Relaxed crystal structures

Be4SbO7 (F-43m), relaxed in r2SCAN:
{"group": "F-43m", "cell": {"a": 7.663}, "sites": [["Be", "16e", 0.3736, 0.3736, 0.3736], ["Sb", "4a", 0, 0, 0], ["O", "4c", 0.25, 0.25, 0.25], ["O", "24f", 0.2578, 0, 0]]}

CoBe4Al (F-43m), relaxed in r2SCAN:
{"group": "F-43m", "cell": {"a": 5.935}, "sites": [["Be", "16e", 0.6259, 0.6259, 0.6259], ["Al", "4c", 0.25, 0.25, 0.25], ["Co", "4a", 0, 0, 0]]}

FeBe4Si (F-43m), relaxed in r2SCAN:
{"group": "F-43m", "cell": {"a": 5.809}, "sites": [["Be", "16e", 0.6257, 0.6257, 0.6257], ["Si", "4c", 0.25, 0.25, 0.25], ["Fe", "4a", 0, 0, 0]]}

RuBe4Si (F-43m), relaxed in r2SCAN:
{"group": "F-43m", "cell": {"a": 5.988}, "sites": [["Be", "16e", 0.625, 0.625, 0.625], ["Si", "4c", 0.25, 0.25, 0.25], ["Ru", "4a", 0, 0, 0]]}

FeCoBe8AlSi (R3m), relaxed in r2SCAN:
{"group": "R3m", "cell": {"a": 4.151, "c": 20.361}, "sites": [["Fe", "3a", 0, 0, 0], ["Co", "3a", 0, 0, 0.5049], ["Al", "3a", 0, 0, 0.1273], ["Si", "3a", 0, 0, 0.6271], ["Be", "3a", 0, 0, 0.3148], ["Be", "3a", 0, 0, 0.8152], ["Be", "9b", 0.166, 0.834, 0.397], ["Be", "9b", 0.1652, 0.8348, 0.8985]]}

CoRuBe8AlSi (R3m), relaxed in r2SCAN:
{"group": "R3m", "cell": {"a": 4.213, "c": 20.673}, "sites": [["Ru", "3a", 0, 0, 0], ["Co", "3a", 0, 0, 0.5048], ["Al", "3a", 0, 0, 0.1282], ["Si", "3a", 0, 0, 0.625], ["Be", "3a", 0, 0, 0.3143], ["Be", "3a", 0, 0, 0.8152], ["Be", "9b", 0.1658, 0.8342, 0.3986], ["Be", "9b", 0.1662, 0.8338, 0.8969]]}

Co2Be9Si (P-4m2), relaxed in r2SCAN:
{"group": "P-4m2", "cell": {"a": 4.09, "c": 5.781}, "sites": [["Si", "1a", 0, 0, 0], ["Be", "1c", 0.5, 0.5, 0.5], ["Co", "2g", 0, 0.5, 0.2409], ["Be", "4j", 0.252, 0, 0.3797], ["Be", "4k", 0.2539, 0.5, 0.871]]}

FeCo4RuBe24Al4Si2 (P3m1), relaxed in r2SCAN:
{"group": "P3m1", "cell": {"a": 4.189, "c": 20.543}, "sites": [["Fe", "1a", 0, 0, 0.997], ["Co", "1b", "1/3", "2/3", 0.1662], ["Co", "1c", "2/3", "1/3", 0.3334], ["Ru", "1a", 0, 0, 0.4972], ["Co", "1b", "1/3", "2/3", 0.6695], ["Co", "1c", "2/3", "1/3", 0.8367], ["Al", "1a", 0, 0, 0.1228], ["Al", "1b", "1/3", "2/3", 0.2903], ["Si", "1c", "2/3", "1/3", 0.4559], ["Al", "1a", 0, 0, 0.6268], ["Al", "1b", "1/3", "2/3", 0.7938], ["Si", "1c", "2/3", "1/3", 0.9585], ["Be", "1a", 0, 0, 0.3111], ["Be", "1b", "1/3", "2/3", 0.4783], ["Be", "1c", "2/3", "1/3", 0.648], ["Be", "1a", 0, 0, 0.8145], ["Be", "1b", "1/3", "2/3", 0.979], ["Be", "1c", "2/3", "1/3", 0.1449], ["Be", "3d", 0.4992, 0.5008, 0.0605], ["Be", "3d", 0.8322, 0.1678, 0.2275], ["Be", "3d", 0.1662, 0.8338, 0.3934], ["Be", "3d", 0.4991, 0.5009, 0.5634], ["Be", "3d", 0.8321, 0.1679, 0.7308], ["Be", "3d", 0.165, 0.835, 0.8971]]}

Co3RuBe16Al3Si (R3m), relaxed in r2SCAN:
{"group": "R3m", "cell": {"a": 4.205, "c": 41.252}, "sites": [["Ru", "3a", 0, 0, 0.9985], ["Co", "3a", 0, 0, 0.2504], ["Co", "3a", 0, 0, 0.5004], ["Co", "3a", 0, 0, 0.7507], ["Al", "3a", 0, 0, 0.063], ["Si", "3a", 0, 0, 0.3115], ["Al", "3a", 0, 0, 0.5624], ["Al", "3a", 0, 0, 0.8125], ["Be", "3a", 0, 0, 0.1566], ["Be", "3a", 0, 0, 0.4068], ["Be", "3a", 0, 0, 0.6558], ["Be", "3a", 0, 0, 0.906], ["Be", "9b", 0.5009, 0.4991, 0.0315], ["Be", "9b", 0.5004, 0.4996, 0.2803], ["Be", "9b", 0.5012, 0.4988, 0.5311], ["Be", "9b", 0.5012, 0.4988, 0.7814]]}

Co4RuBe20Al4Si (R3m), relaxed in r2SCAN:
{"group": "R3m", "cell": {"a": 4.203, "c": 51.526}, "sites": [["Ru", "3a", 0, 0, 0.9988], ["Co", "3a", 0, 0, 0.2002], ["Co", "3a", 0, 0, 0.4006], ["Co", "3a", 0, 0, 0.6002], ["Co", "3a", 0, 0, 0.8004], ["Al", "3a", 0, 0, 0.0505], ["Al", "3a", 0, 0, 0.2499], ["Al", "3a", 0, 0, 0.4501], ["Si", "3a", 0, 0, 0.6492], ["Al", "3a", 0, 0, 0.8499], ["Be", "3a", 0, 0, 0.1254], ["Be", "3a", 0, 0, 0.3247], ["Be", "3a", 0, 0, 0.5252], ["Be", "3a", 0, 0, 0.7255], ["Be", "3a", 0, 0, 0.9248], ["Be", "9b", 0.4991, 0.5009, 0.0252], ["Be", "9b", 0.4988, 0.5012, 0.2248], ["Be", "9b", 0.4988, 0.5012, 0.4252], ["Be", "9b", 0.4996, 0.5004, 0.6242], ["Be", "9b", 0.4988, 0.5012, 0.825]]}

Co4RuBe20Al4Si (R3m), relaxed in r2SCAN:
{"group": "R3m", "cell": {"a": 4.205, "c": 52.06}, "sites": [["Ru", "3a", 0, 0, 0.9996], ["Co", "3a", 0, 0, 0.1995], ["Co", "3a", 0, 0, 0.4012], ["Co", "3a", 0, 0, 0.5988], ["Co", "3a", 0, 0, 0.8004], ["Al", "3a", 0, 0, 0.0516], ["Al", "3a", 0, 0, 0.2488], ["Al", "3a", 0, 0, 0.4506], ["Be", "3a", 0, 0, 0.6461], ["Al", "3a", 0, 0, 0.8497], ["Be", "3a", 0, 0, 0.1257], ["Si", "3a", 0, 0, 0.3248], ["Be", "3a", 0, 0, 0.5248], ["Be", "3a", 0, 0, 0.7267], ["Be", "3a", 0, 0, 0.9237], ["Be", "9b", 0.5006, 0.4994, 0.027], ["Be", "9b", 0.4986, 0.5014, 0.2242], ["Be", "9b", 0.4988, 0.5012, 0.4259], ["Be", "9b", 0.4979, 0.5021, 0.623], ["Be", "9b", 0.4987, 0.5013, 0.825]]}
